Relaxed crystal structures

SrCaVO4 (P4/nmm), relaxed in r2SCAN+U:
{"group": "P4/nmm", "origin": 1, "cell": {"a": 3.872, "c": 11.908}, "sites": [["Sr", "2c", 0, 0.5, 0.6116], ["Ca", "2c", 0, 0.5, 0.8925], ["V", "2c", 0, 0.5, 0.239], ["O", "4f", 0, 0, 0.2391], ["O", "2c", 0, 0.5, 0.0827], ["O", "2c", 0, 0.5, 0.4014]]}
